Relaxed point defects in Mo2GaC (P63/mmc)

Each is one defect in a periodic cell, named by the atoms that it adds and removes. Nearby atoms may have rearranged, and its site needn't be the most stable one. Unless it was free, the lattice is the bulk crystal's, which may come from another functional.

One interstitial Cu atom (C18CuGa18Mo36), relaxed in r2SCAN with the lattice free:
73
Lattice="4.6205 8.0029 0 4.6205 -8.0029 0 0 0 -13.034" pbc="T T T"
C 3.096 -5.346 -13.031
C 6.148 -5.346 -13.031
C 1.54 -2.652 -13.031
C 7.704 -2.652 -13.031
C 3.066 -0.009 -13.031
C 6.178 -0.009 -13.031
C 4.622 2.666 -12.882
Mo 4.622 -4.449 -11.889
Mo 3.08 -1.779 -11.889
Mo 6.164 -1.779 -11.889
Mo 1.518 0.874 -11.898
Mo 7.726 0.875 -11.898
Mo 4.622 6.25 -11.898
Mo 4.622 0.851 -11.825
Mo 3.05 3.574 -11.825
Mo 6.194 3.574 -11.825
Ga 4.622 -6.23 -9.783
Ga 3.13 -3.53 -9.783
Ga 6.114 -3.53 -9.783
Ga 1.538 -0.888 -9.783
Ga 4.622 -0.946 -9.783
Ga 7.706 -0.888 -9.783
Ga 3.029 1.747 -9.783
Ga 6.215 1.747 -9.783
Ga 4.622 4.506 -9.783
Mo 4.622 -4.449 -7.676
Mo 3.08 -1.779 -7.676
Mo 6.164 -1.779 -7.676
Mo 1.518 0.875 -7.668
Mo 4.622 0.851 -7.741
Mo 7.726 0.875 -7.668
Mo 3.05 3.574 -7.741
Mo 6.194 3.574 -7.741
Mo 4.622 6.25 -7.668
C 4.622 2.666 -6.683
C 3.096 -5.346 -6.535
C 6.148 -5.346 -6.535
C 1.54 -2.652 -6.535
C 4.622 -2.669 -6.52
C 7.704 -2.652 -6.535
C 0.002 -0.001 -6.485
C 3.066 -0.009 -6.535
C 6.178 -0.009 -6.535
Mo 3.12 1.799 -5.47
Mo 6.124 1.799 -5.47
Mo 4.622 4.401 -5.47
Mo 3.072 -3.564 -5.394
Mo 6.172 -3.564 -5.394
Mo 4.622 -0.879 -5.394
Mo 4.622 -6.22 -5.338
Mo 1.546 -0.893 -5.338
Mo 7.698 -0.893 -5.338
Ga 4.622 -4.395 -3.266
Ga 3.127 -1.806 -3.266
Ga 6.117 -1.806 -3.266
Cu 0.002 -0.001 -3.266
Ga 4.622 0.91 -3.266
Ga 1.939 1.118 -3.266
Ga 7.305 1.118 -3.266
Ga 3.101 3.545 -3.266
Ga 6.143 3.545 -3.266
Ga 4.622 5.764 -3.266
Mo 4.622 -6.22 -1.193
Mo 1.546 -0.893 -1.193
Mo 7.698 -0.893 -1.193
Mo 3.072 -3.564 -1.137
Mo 6.172 -3.564 -1.137
Mo 4.622 -0.879 -1.137
Mo 3.12 1.799 -1.061
Mo 6.124 1.799 -1.061
Mo 4.622 4.401 -1.061
C 4.622 -2.669 -0.012
C 0.002 -0.001 -0.046
